Relaxed structures from a DFT study of a Ge dangling bond (backed by two Si and one Ge) near the interface of SiO2 on relaxed Si0.25Ge0.75(001)

They can include metastable forms and reference structures, such as a clean host or a free molecule. Learned potentials proposed many of the starting structures, and made any amorphous part.

A reaction's end (FGe70H4O72Si66, net moment 1 μB), relaxed in r2SCAN:
213
Lattice="11.2212 0 0 0 11.2212 0 0.0683 0.5976 30.4881" pbc="T T T"
O 10.586 5.57 0.113
O 11.149 0.329 0.352
O 3.584 11.132 0.441
Ge 6.684 1.182 0.504
Ge 1.681 7.432 0.484
O 5.381 9.307 0.463
Si 4.804 4.825 0.711
Si 6.689 6.386 0.723
Si 0.982 1.499 0.812
Si 10.094 10.385 0.823
Si 9.645 4.5 0.896
Si 5.893 8.376 1.717
Si 2.771 0.385 1.819
Ge 5.678 2.944 1.929
Ge 2.915 5.821 1.868
Ge 8.354 0.195 2.03
Ge 0.108 8.654 1.958
Ge 11.059 3.043 2.112
Ge 8.317 5.756 2.324
Ge 4.182 1.61 3.329
Ge 1.466 4.414 3.331
Ge 4.307 7.269 3.283
Ge 7.058 9.826 3.32
Ge 1.589 10.034 3.314
Ge 9.87 7.279 3.418
Ge 9.717 1.602 3.519
Ge 7.019 4.199 3.59
Ge 0.043 0.141 4.746
Si 2.922 8.627 4.742
Ge 5.597 11.31 4.686
Si 2.835 3.012 4.755
Ge 0.037 5.79 4.775
Ge 5.574 5.751 4.792
Si 8.485 8.618 4.823
Si 8.443 2.946 4.989
Ge 1.44 1.602 6.132
Ge 1.479 7.227 6.122
Ge 7.068 7.174 6.141
Ge 7.002 1.492 6.19
Si 4.18 4.367 6.174
Si 9.867 4.386 6.201
Si 4.24 9.976 6.152
Si 9.861 9.984 6.171
Ge 2.855 0.163 7.534
Ge 5.636 8.595 7.539
Ge 0.032 2.989 7.572
Ge 5.592 2.963 7.553
Ge 2.822 5.774 7.564
Ge 8.464 5.769 7.575
Ge 0.034 8.598 7.558
Ge 8.467 11.348 7.581
Ge 4.202 1.583 9.009
Ge 9.845 1.577 8.994
Ge 7.054 4.338 8.981
Ge 1.44 4.364 9.011
Ge 4.226 7.194 8.977
Ge 9.835 7.199 9.002
Ge 1.469 9.976 8.986
Ge 7.052 9.956 8.997
Si 2.845 2.997 10.405
Si 8.466 2.971 10.38
Ge 5.61 5.747 10.38
Ge 11.213 5.745 10.407
Si 2.858 8.585 10.388
Si 8.435 8.591 10.387
Ge 0.045 11.375 10.398
Ge 5.63 11.377 10.399
Si 9.829 9.961 11.71
Ge 1.469 1.605 11.804
Ge 7.067 1.603 11.782
Si 9.816 4.328 11.776
Si 4.216 4.361 11.78
Ge 1.452 7.163 11.761
Ge 7.024 7.187 11.764
Si 4.235 9.961 11.758
Ge 8.408 5.722 13.133
Ge 11.177 8.549 13.09
Ge 8.501 11.37 13.126
Ge 5.641 3.03 13.19
Ge 11.238 3.003 13.211
Ge 2.83 5.724 13.205
Ge 5.584 8.578 13.194
Ge 2.906 11.372 13.168
Ge 1.374 9.969 14.442
Ge 9.822 7.081 14.541
Ge 7.137 9.92 14.529
Ge 4.329 1.567 14.634
Ge 9.805 1.607 14.61
Ge 1.45 4.337 14.714
Ge 6.983 4.472 14.683
Ge 4.142 7.19 14.654
Si 2.551 8.498 15.911
Si 8.497 8.52 15.921
Ge 11.242 11.359 15.943
Ge 5.968 11.469 15.931
Si 8.44 3.062 15.971
Si 2.868 2.871 16.059
Ge 11.216 5.788 16.112
Ge 5.556 5.914 16.165
Si 10.288 9.506 17.103
H 4.931 10.558 17.106
Si 1.898 0.938 17.166
Si 0.747 7.774 17.252
Si 7.281 1.626 17.366
Si 4.25 4.293 17.413
Si 7.05 7.402 17.438
Ge 3.326 10.197 17.354
Ge 9.917 4.202 17.468
H 10.929 3.15 17.942
O 8.484 0.965 18.299
O 7.757 6.288 18.378
O 3.297 5.125 18.507
O 6.5 8.567 18.472
Si 5.501 2.608 18.556
O 9.905 9.957 18.642
O 1.713 1.014 18.816
O 4.322 1.492 18.877
O 0.934 7.627 18.889
F 2.936 9.737 19.029
Si 8.858 5.45 19.209
Si 9.049 11.115 19.379
Si 2.934 1.585 19.724
O 0.889 5.158 19.682
Si 2.42 4.67 19.798
O 9.91 6.509 19.853
O 2.493 3.098 19.962
O 6.064 3.062 20.009
Si 0.293 6.638 19.994
Si 6.685 9.196 19.962
O 7.74 10.416 20.025
O 8.087 4.695 20.421
O 10.011 0.633 20.47
O 5.268 9.765 20.516
Si 6.655 4.194 20.985
O 5.575 5.395 21.034
O 7.186 8.039 21.002
O 3.205 0.945 21.161
O 2.956 5.257 21.189
O 4.066 7.551 21.247
O 0.661 7.146 21.476
Si 4.256 6.023 21.713
Si 4.465 9.037 21.729
Si 10.58 11.474 21.949
O 3.157 9.82 22.242
O 10.058 9.962 22.159
O 0.966 11.451 22.204
O 6.863 3.492 22.409
Si 2.575 11.33 22.379
Si 6.963 8.009 22.612
O 5.577 8.816 22.925
O 9.92 1.252 23.031
O 6.915 6.484 23.142
Si 0.524 6.909 23.063
O 4.266 5.869 23.324
O 11.034 5.496 23.386
O 8.178 8.669 23.4
Si 9.692 9.154 23.497
O 10.79 8.017 23.725
O 3.109 0.665 23.805
O 1.955 6.999 23.79
Si 6.583 3.057 23.932
O 5.196 2.254 24.083
O 7.727 2.005 24.371
Si 9.339 1.966 24.357
O 9.847 3.476 24.358
Si 3.231 6.316 24.489
Si 10.145 5.012 24.646
Si 7.188 5.941 24.651
O 6.592 4.435 24.806
O 8.789 5.871 24.84
O 9.705 10.101 24.77
Si 4.086 1.389 24.875
O 2.819 5.008 25.331
O 3.929 7.398 25.46
O 9.835 1.241 25.72
O 3.184 2.433 25.709
O 6.531 7.006 25.695
O 4.77 11.585 25.946
O 10.991 5.154 26.01
Si 10.251 10.928 26.002
O 0.643 10.8 26.123
Si 3.227 3.88 26.402
Si 5.201 7.602 26.441
O 5.237 9.167 26.877
O 4.669 4.191 27.062
Si 4.527 10.593 27.218
O 9.6 10.304 27.349
O 2.921 10.442 27.392
Si 1.442 11.042 27.517
O 2.196 3.868 27.622
Si 10.745 5.091 27.596
O 1.347 1.393 27.835
O 5.028 6.715 27.787
O 9.24 5.597 27.945
O 10.954 3.572 28.164
Si 5.252 5.163 28.208
O 6.814 4.759 28.333
O 0.593 6.11 28.278
Si 1.194 2.888 28.399
Si 10.309 9.764 28.697
O 0.649 10.238 28.68
O 5.061 11.181 28.653
O 10.345 8.166 28.881
Si 8.082 5.439 29.058
Si 0.187 7.092 29.507
O 4.529 4.966 29.644
H 7.44 2.33 29.749
O 7.543 6.839 29.729
O 9.498 10.407 29.932
O 1.581 2.868 29.962
O 8.68 4.485 30.246
Si 5.111 11.35 30.289
H 2.756 9.05 30.445

A reaction's end (FGe70H4O72Si66, net moment 1 μB), relaxed in r2SCAN:
213
Lattice="11.2212 0 0 0 11.2212 0 0.0683 0.5976 30.4881" pbc="T T T"
O 10.585 5.568 0.103
O 11.146 0.324 0.353
O 3.582 11.129 0.439
Ge 6.682 1.181 0.497
Ge 1.679 7.43 0.479
O 5.382 9.306 0.455
Si 4.804 4.831 0.71
Si 6.692 6.389 0.723
Si 0.98 1.491 0.815
Si 10.088 10.38 0.82
Si 9.646 4.499 0.89
Si 5.891 8.378 1.712
Si 2.771 0.38 1.818
Ge 5.676 2.943 1.923
Ge 2.913 5.822 1.867
Ge 8.35 0.194 2.027
Ge 0.105 8.65 1.954
Ge 11.059 3.042 2.109
Ge 8.319 5.754 2.321
Ge 4.181 1.609 3.325
Ge 1.464 4.413 3.329
Ge 4.306 7.27 3.281
Ge 7.054 9.826 3.319
Ge 1.587 10.029 3.311
Ge 9.869 7.277 3.417
Ge 9.716 1.6 3.516
Ge 7.018 4.196 3.585
Ge 0.042 0.139 4.743
Si 2.92 8.626 4.742
Ge 5.593 11.311 4.685
Si 2.835 3.01 4.752
Ge 5.574 5.749 4.787
Ge 0.036 5.789 4.774
Si 8.483 8.616 4.82
Si 8.441 2.943 4.987
Ge 1.442 1.599 6.129
Ge 1.478 7.226 6.121
Ge 7.067 7.172 6.139
Ge 7.001 1.49 6.188
Si 4.18 4.366 6.171
Si 9.865 4.384 6.199
Si 4.235 9.977 6.153
Si 9.861 9.983 6.168
Ge 2.85 0.16 7.541
Ge 5.637 8.596 7.536
Ge 0.033 2.986 7.567
Ge 5.592 2.961 7.55
Ge 2.823 5.774 7.561
Ge 8.463 5.767 7.574
Ge 0.032 8.596 7.557
Ge 8.466 11.346 7.579
Ge 4.207 1.579 9.009
Ge 9.845 1.576 8.99
Ge 7.053 4.335 8.98
Ge 1.441 4.361 9.004
Ge 4.226 7.199 8.971
Ge 9.835 7.197 9.002
Ge 1.458 9.975 8.994
Ge 7.056 9.952 8.998
Si 2.846 2.995 10.398
Si 8.471 2.969 10.377
Ge 11.216 5.74 10.403
Ge 5.611 5.753 10.371
Si 2.859 8.587 10.387
Si 8.438 8.587 10.393
Ge 0.028 11.374 10.41
Ge 5.638 11.375 10.402
Si 9.813 9.958 11.738
Ge 1.466 1.605 11.795
Ge 7.084 1.599 11.784
Si 9.82 4.326 11.776
Si 4.214 4.369 11.764
Ge 1.452 7.16 11.753
Ge 7.029 7.18 11.765
Si 4.239 9.96 11.757
Ge 8.418 5.719 13.139
Ge 11.187 8.543 13.093
Ge 11.241 3.001 13.212
Ge 5.657 3.053 13.155
Ge 2.826 5.721 13.198
Ge 5.587 8.567 13.189
Ge 2.909 11.383 13.155
Ge 8.486 11.364 13.173
Ge 1.403 9.96 14.436
Ge 9.828 7.086 14.546
Ge 4.338 1.603 14.582
Ge 9.841 1.591 14.629
Ge 4.14 7.183 14.641
Ge 7.094 9.914 14.57
Ge 1.452 4.338 14.713
Ge 6.993 4.459 14.681
Si 8.507 8.523 15.932
Si 2.678 8.592 15.941
Si 2.883 2.877 16.039
Si 8.421 3.01 15.972
Ge 0.084 11.349 15.959
Ge 5.773 11.362 15.991
Ge 11.226 5.794 16.118
Ge 5.561 5.914 16.148
Ge 3.784 10.386 17.046
Si 2.04 0.878 17.12
Si 10.311 9.507 17.107
Si 0.818 7.805 17.223
Si 7.228 1.543 17.339
Si 4.267 4.284 17.392
Si 7.048 7.395 17.43
Ge 9.89 4.19 17.477
H 10.911 3.151 17.964
O 8.449 0.893 18.265
O 7.73 6.276 18.386
Si 5.548 2.642 18.547
O 3.304 5.06 18.522
O 6.484 8.557 18.46
O 9.907 9.922 18.654
O 1.822 0.9 18.765
O 1.018 7.661 18.905
O 4.366 1.576 18.96
Si 8.862 5.481 19.213
Si 9.026 11.079 19.372
H 1.908 8.826 19.503
Si 2.94 1.565 19.731
O 0.894 5.174 19.658
F 2.455 9.565 19.75
Si 2.403 4.615 19.796
O 9.939 6.577 19.765
O 6.203 3.147 19.942
O 2.357 3.04 19.957
Si 0.31 6.646 19.981
Si 6.654 9.174 19.956
O 7.716 10.388 20.031
O 9.99 0.618 20.453
O 8.14 4.808 20.505
O 5.223 9.717 20.508
Si 6.695 4.255 20.992
O 5.571 5.418 21.029
O 7.168 8.012 20.986
O 3.21 0.92 21.168
O 2.963 5.186 21.186
O 3.992 7.531 21.289
O 0.667 7.147 21.466
Si 4.235 5.998 21.72
Si 4.436 9.015 21.754
Si 10.575 11.466 21.931
O 10.053 9.954 22.146
O 0.96 11.438 22.19
O 6.847 3.51 22.401
O 3.188 9.83 22.353
Si 2.569 11.33 22.397
Si 6.963 7.982 22.598
O 5.578 8.781 22.919
O 9.916 1.247 23.011
O 6.919 6.461 23.139
Si 0.53 6.91 23.061
O 4.256 5.828 23.329
O 11.04 5.497 23.381
O 8.183 8.646 23.377
Si 9.689 9.149 23.486
O 10.799 8.022 23.715
O 3.067 0.719 23.814
O 1.964 7 23.776
Si 6.578 3.063 23.923
O 5.188 2.267 24.079
O 7.721 2.001 24.342
Si 9.333 1.963 24.335
O 9.841 3.474 24.333
Si 3.23 6.311 24.49
Si 10.148 5.006 24.638
Si 7.196 5.936 24.653
O 6.605 4.43 24.814
O 8.799 5.873 24.837
O 9.692 10.093 24.761
Si 4.073 1.411 24.876
O 2.793 5.025 25.349
O 3.941 7.396 25.447
O 9.825 1.239 25.7
O 3.186 2.454 25.724
O 6.54 7.009 25.689
O 4.758 11.596 25.935
O 10.991 5.135 26.004
Si 10.242 10.927 25.989
O 0.634 10.803 26.111
Si 3.221 3.899 26.416
Si 5.209 7.611 26.43
O 5.238 9.179 26.856
O 4.667 4.22 27.057
Si 4.52 10.6 27.206
O 9.594 10.307 27.34
O 2.915 10.443 27.377
Si 1.436 11.046 27.503
O 2.2 3.876 27.643
Si 10.744 5.088 27.592
O 1.345 1.397 27.821
O 5.038 6.737 27.784
O 9.24 5.596 27.939
O 10.955 3.572 28.168
Si 5.254 5.184 28.207
O 6.813 4.768 28.331
O 0.59 6.115 28.266
Si 1.194 2.886 28.402
O 5.052 11.182 28.645
Si 10.305 9.767 28.688
O 0.644 10.243 28.669
O 10.344 8.169 28.872
Si 8.084 5.442 29.056
Si 0.186 7.094 29.498
O 4.528 4.985 29.64
H 7.441 2.328 29.744
O 7.548 6.842 29.729
O 9.495 10.408 29.925
O 1.581 2.855 29.964
O 8.68 4.486 30.242
Si 5.107 11.349 30.281
H 2.754 9.051 30.446

A reaction's end (FGe70H4O72Si66, net moment 1 μB), relaxed in r2SCAN:
213
Lattice="11.2212 0 0 0 11.2212 0 0.0683 0.5976 30.4881" pbc="T T T"
O 10.581 5.573 0.11
O 11.147 0.333 0.347
O 3.582 11.13 0.437
Ge 6.68 1.184 0.497
Ge 1.678 7.434 0.479
O 5.381 9.307 0.455
Si 4.802 4.825 0.705
Si 6.689 6.386 0.715
Si 0.982 1.498 0.813
Si 10.091 10.387 0.816
Si 9.643 4.5 0.892
Si 5.89 8.377 1.709
Si 2.77 0.382 1.815
Ge 5.674 2.945 1.924
Ge 2.913 5.822 1.861
Ge 8.35 0.197 2.023
Ge 0.103 8.655 1.952
Ge 11.058 3.044 2.108
Ge 8.314 5.757 2.319
Ge 4.177 1.612 3.324
Ge 1.462 4.418 3.325
Ge 4.302 7.271 3.275
Ge 7.052 9.83 3.314
Ge 1.584 10.034 3.308
Ge 9.864 7.282 3.412
Ge 9.712 1.604 3.512
Ge 7.013 4.201 3.584
Ge 0.038 0.144 4.739
Ge 5.59 0.093 4.682
Si 2.83 3.015 4.749
Si 2.916 8.629 4.736
Ge 0.031 5.795 4.769
Ge 5.568 5.754 4.784
Si 8.478 8.621 4.817
Si 8.438 2.948 4.983
Ge 1.434 1.606 6.124
Ge 1.472 7.233 6.116
Ge 7.06 7.178 6.135
Si 4.228 9.98 6.147
Ge 6.995 1.496 6.183
Si 4.174 4.373 6.167
Si 9.86 4.391 6.194
Si 9.855 9.989 6.164
Ge 2.841 0.165 7.533
Ge 5.585 2.968 7.545
Ge 5.628 8.601 7.533
Ge 0.025 2.992 7.562
Ge 2.816 5.781 7.556
Ge 8.456 5.773 7.568
Ge 0.026 8.603 7.551
Ge 8.459 11.352 7.574
Ge 4.196 1.586 9
Ge 9.835 1.585 8.986
Ge 7.045 4.343 8.975
Ge 1.432 4.37 8.997
Ge 4.217 7.204 8.97
Ge 9.826 7.205 8.994
Ge 1.448 9.985 8.99
Ge 7.045 9.961 8.991
Si 2.836 3.001 10.389
Si 8.461 2.979 10.374
Ge 11.206 5.748 10.394
Ge 5.602 5.758 10.37
Si 2.849 8.598 10.382
Si 8.424 8.594 10.382
Ge 5.627 11.385 10.393
Ge 11.237 11.382 10.406
Ge 1.44 7.17 11.744
Si 9.791 9.969 11.727
Ge 1.454 1.619 11.788
Ge 7.069 1.609 11.777
Si 9.808 4.339 11.769
Si 4.204 4.369 11.759
Ge 7.019 7.19 11.761
Si 4.231 9.971 11.751
Ge 8.406 5.731 13.136
Ge 11.159 8.547 13.074
Ge 2.898 11.395 13.145
Ge 11.229 3.016 13.203
Ge 5.648 3.06 13.161
Ge 2.819 5.729 13.181
Ge 5.581 8.583 13.185
Ge 8.461 11.37 13.167
Ge 1.369 9.968 14.398
Ge 9.808 7.101 14.546
Ge 4.33 1.611 14.585
Ge 9.815 1.608 14.607
Ge 4.138 7.185 14.623
Ge 7.072 9.932 14.585
Ge 1.434 4.366 14.697
Ge 6.982 4.476 14.685
Si 8.495 8.541 15.94
Si 2.626 8.568 15.883
Ge 0.049 11.358 15.921
Si 2.873 2.917 16.016
Si 8.418 3.027 15.968
Ge 5.765 11.381 16.031
Ge 11.222 5.823 16.106
Ge 5.557 5.94 16.159
Ge 3.677 10.418 16.937
Si 1.974 0.946 17.076
Si 10.313 9.518 17.103
Si 0.818 7.819 17.246
Si 7.237 1.572 17.36
Si 4.263 4.303 17.389
Ge 9.9 4.208 17.46
Si 7.05 7.418 17.461
H 10.924 3.165 17.933
O 8.452 0.923 18.289
O 7.742 6.286 18.392
Si 5.535 2.651 18.548
O 3.3 5.076 18.514
O 6.5 8.572 18.506
F 3.692 9.949 18.64
O 9.917 9.953 18.642
O 1.812 0.886 18.729
O 4.357 1.556 18.898
O 1.014 7.635 18.882
Si 8.874 5.478 19.212
Si 9.047 11.101 19.381
Si 2.943 1.547 19.689
O 0.9 5.163 19.679
Si 2.41 4.611 19.791
O 9.946 6.558 19.792
O 2.378 3.03 19.916
O 6.13 3.135 19.977
Si 0.329 6.653 19.974
Si 6.691 9.186 20.002
H 1.257 9.845 20.038
O 7.757 10.396 20.055
O 10.019 0.633 20.459
O 8.138 4.757 20.469
O 5.302 9.753 20.618
Si 6.693 4.243 20.993
O 5.605 5.438 21.038
O 7.198 8.016 21.027
O 3.198 0.903 21.129
O 2.997 5.164 21.178
O 4.016 7.535 21.26
O 0.681 7.138 21.468
Si 4.253 6.003 21.706
Si 4.463 8.999 21.784
Si 10.584 11.472 21.942
O 10.056 9.961 22.15
O 0.967 11.455 22.223
O 3.161 9.806 22.279
O 6.862 3.51 22.408
Si 2.579 11.322 22.376
Si 6.973 7.975 22.636
O 9.919 1.252 23.018
O 5.563 8.728 22.978
Si 0.534 6.906 23.057
O 6.96 6.45 23.16
O 4.267 5.848 23.318
O 11.047 5.492 23.39
O 8.177 8.673 23.413
Si 9.695 9.153 23.49
O 10.791 8.012 23.707
O 3.12 0.684 23.787
O 1.965 6.998 23.785
Si 6.593 3.06 23.93
O 5.202 2.265 24.085
Si 9.343 1.964 24.345
O 9.846 3.475 24.346
O 7.73 1.995 24.353
Si 3.238 6.308 24.484
Si 10.163 5.004 24.652
Si 7.215 5.927 24.676
O 6.62 4.422 24.827
O 9.727 10.1 24.761
Si 4.091 1.396 24.87
O 8.816 5.869 24.874
O 2.816 5.006 25.33
O 3.944 7.387 25.453
O 9.84 1.242 25.71
O 3.187 2.432 25.71
O 6.546 6.999 25.705
O 4.77 11.583 25.937
O 11.014 5.128 26.014
Si 10.261 10.931 25.994
O 0.653 10.81 26.121
Si 3.229 3.88 26.401
Si 5.21 7.599 26.438
O 5.244 9.166 26.868
O 4.672 4.195 27.055
Si 4.531 10.591 27.211
O 9.607 10.307 27.339
O 2.927 10.435 27.388
Si 1.45 11.041 27.517
O 2.202 3.867 27.626
Si 10.754 5.081 27.6
O 1.363 1.391 27.843
O 5.03 6.718 27.787
O 9.248 5.588 27.941
O 10.962 3.565 28.176
Si 5.254 5.164 28.203
O 6.817 4.76 28.326
O 0.596 6.108 28.279
Si 1.205 2.885 28.406
O 5.063 11.182 28.646
Si 10.312 9.764 28.689
O 0.652 10.235 28.676
O 10.345 8.166 28.872
Si 8.085 5.437 29.053
Si 0.185 7.093 29.503
O 4.531 4.963 29.638
H 7.435 2.333 29.742
O 7.547 6.837 29.723
O 9.499 10.409 29.923
O 1.593 2.868 29.968
O 8.68 4.484 30.243
Si 5.109 11.35 30.282
H 2.751 9.054 30.441

A reaction's end (FGe70H3O72Si66), relaxed in r2SCAN:
212
Lattice="11.2212 0 0 0 11.2212 0 0.0683 0.5976 30.4881" pbc="T T T"
O 10.575 5.571 0.109
O 11.145 0.327 0.348
O 3.581 11.125 0.438
Ge 6.678 1.18 0.498
Ge 1.675 7.429 0.48
O 5.38 9.302 0.454
Si 4.8 4.82 0.706
Si 6.687 6.382 0.717
Si 0.981 1.492 0.812
Si 10.089 10.382 0.818
Si 9.641 4.496 0.893
Si 5.888 8.373 1.71
Si 2.768 0.378 1.816
Ge 5.672 2.94 1.926
Ge 2.911 5.818 1.863
Ge 8.348 0.193 2.024
Ge 0.102 8.651 1.954
Ge 11.057 3.04 2.107
Ge 8.312 5.753 2.32
Ge 4.176 1.607 3.325
Ge 1.46 4.414 3.327
Ge 4.301 7.267 3.277
Ge 7.05 9.825 3.315
Ge 1.583 10.03 3.31
Ge 9.862 7.278 3.414
Ge 9.712 1.601 3.512
Ge 7.013 4.197 3.586
Ge 0.037 0.14 4.741
Si 2.916 8.625 4.737
Ge 5.589 11.31 4.684
Si 2.829 3.011 4.75
Ge 0.031 5.79 4.771
Ge 5.567 5.75 4.786
Si 8.477 8.617 4.819
Si 8.438 2.944 4.984
Ge 1.433 1.602 6.127
Ge 1.472 7.229 6.118
Ge 7.06 7.174 6.137
Si 4.228 9.976 6.149
Ge 6.995 1.492 6.185
Si 4.173 4.369 6.169
Si 9.859 4.386 6.197
Si 9.854 9.986 6.165
Ge 2.841 0.162 7.536
Ge 5.585 2.964 7.548
Ge 5.628 8.597 7.535
Ge 0.025 2.988 7.565
Ge 2.816 5.777 7.558
Ge 8.455 5.77 7.571
Ge 0.025 8.6 7.553
Ge 8.459 11.349 7.576
Ge 4.196 1.582 9.002
Ge 9.835 1.582 8.989
Ge 7.045 4.34 8.978
Ge 1.432 4.366 9
Ge 4.217 7.2 8.973
Ge 9.826 7.202 8.997
Ge 1.447 9.981 8.993
Ge 7.045 9.957 8.993
Si 2.837 2.998 10.392
Si 8.46 2.976 10.377
Ge 11.206 5.746 10.396
Ge 5.603 5.755 10.373
Si 2.849 8.594 10.385
Si 8.425 8.591 10.385
Ge 5.627 11.382 10.396
Ge 11.237 11.379 10.409
Ge 1.44 7.166 11.747
Si 9.792 9.966 11.731
Ge 1.454 1.617 11.791
Ge 7.068 1.606 11.781
Si 9.809 4.337 11.772
Si 4.205 4.366 11.762
Ge 7.02 7.188 11.764
Si 4.231 9.968 11.753
Ge 8.408 5.729 13.14
Ge 11.16 8.544 13.078
Ge 2.898 11.392 13.146
Ge 11.23 3.015 13.206
Ge 5.648 3.056 13.165
Ge 2.819 5.724 13.185
Ge 5.58 8.58 13.188
Ge 8.462 11.368 13.171
Ge 1.37 9.966 14.401
Ge 4.327 1.608 14.589
Ge 9.815 1.608 14.61
Ge 9.811 7.099 14.551
Ge 4.137 7.183 14.625
Ge 7.072 9.928 14.588
Ge 1.435 4.364 14.704
Ge 6.984 4.473 14.687
Si 8.495 8.538 15.943
Si 2.627 8.566 15.887
Ge 0.049 11.357 15.923
Si 2.87 2.911 16.025
Si 8.42 3.027 15.973
Ge 5.764 11.378 16.032
Ge 11.226 5.825 16.116
Ge 5.558 5.937 16.158
Ge 3.679 10.414 16.943
Si 1.971 0.938 17.086
Si 10.312 9.519 17.103
Si 0.819 7.827 17.256
Si 7.235 1.57 17.36
Si 4.264 4.302 17.39
Ge 9.904 4.207 17.466
Si 7.052 7.41 17.461
H 10.928 3.164 17.94
O 8.449 0.919 18.289
O 7.743 6.278 18.393
Si 5.534 2.65 18.548
O 3.305 5.08 18.514
O 6.502 8.564 18.507
F 3.695 9.943 18.644
O 9.926 9.956 18.645
O 1.813 0.865 18.74
O 4.353 1.56 18.901
O 1.008 7.67 18.896
Si 8.878 5.479 19.216
Si 9.047 11.098 19.381
Si 2.937 1.55 19.691
O 0.905 5.185 19.674
Si 2.408 4.615 19.786
O 9.946 6.565 19.792
O 2.359 3.033 19.896
O 6.138 3.134 19.973
Si 0.328 6.672 19.977
Si 6.695 9.177 20.003
O 7.76 10.388 20.054
O 10.013 0.632 20.46
O 8.142 4.759 20.475
O 5.307 9.744 20.616
Si 6.697 4.24 20.994
O 5.606 5.432 21.039
O 7.202 8.008 21.03
O 3.198 0.92 21.136
O 2.999 5.151 21.178
O 4.014 7.527 21.258
O 0.675 7.15 21.475
Si 4.252 5.995 21.706
Si 4.464 8.991 21.778
Si 10.582 11.465 21.939
O 10.037 9.961 22.153
O 0.969 11.421 22.189
O 3.163 9.805 22.263
O 6.862 3.503 22.407
Si 2.58 11.318 22.369
Si 6.972 7.964 22.638
O 9.944 1.254 23.023
O 5.561 8.719 22.976
Si 0.53 6.914 23.063
O 6.955 6.439 23.162
O 4.264 5.844 23.318
O 11.037 5.503 23.392
O 8.174 8.656 23.422
Si 9.687 9.154 23.497
O 10.797 8.027 23.718
O 3.111 0.675 23.787
O 1.963 6.997 23.787
Si 6.594 3.047 23.926
O 5.205 2.249 24.08
O 7.736 1.984 24.343
Si 9.35 1.963 24.345
O 9.842 3.478 24.342
Si 3.235 6.303 24.484
Si 10.158 5.006 24.654
Si 7.21 5.916 24.679
O 6.62 4.408 24.827
O 9.707 10.109 24.763
Si 4.089 1.387 24.866
O 8.809 5.867 24.882
O 2.813 5.001 25.328
O 3.938 7.382 25.455
O 9.845 1.247 25.713
O 3.189 2.428 25.705
O 6.537 6.986 25.707
O 4.765 11.574 25.934
O 11.011 5.123 26.016
Si 10.255 10.932 25.997
O 0.647 10.799 26.119
Si 3.227 3.875 26.399
Si 5.205 7.592 26.44
O 5.241 9.159 26.869
O 4.669 4.192 27.055
Si 4.527 10.584 27.21
O 9.602 10.309 27.343
O 2.922 10.427 27.386
Si 1.446 11.034 27.513
O 2.199 3.859 27.622
Si 10.751 5.076 27.601
O 1.358 1.385 27.836
O 5.024 6.713 27.791
O 9.245 5.583 27.943
O 10.96 3.56 28.176
Si 5.25 5.159 28.206
O 6.814 4.756 28.326
O 0.594 6.103 28.28
Si 1.202 2.878 28.403
O 5.058 11.176 28.645
Si 10.309 9.761 28.69
O 0.649 10.232 28.676
O 10.343 8.162 28.868
Si 8.082 5.433 29.054
Si 0.182 7.09 29.502
O 4.529 4.956 29.64
H 7.433 2.329 29.743
O 7.544 6.833 29.724
O 9.497 10.402 29.927
O 1.592 2.858 29.964
O 8.676 4.479 30.245
Si 5.107 11.345 30.281
H 2.75 9.049 30.442
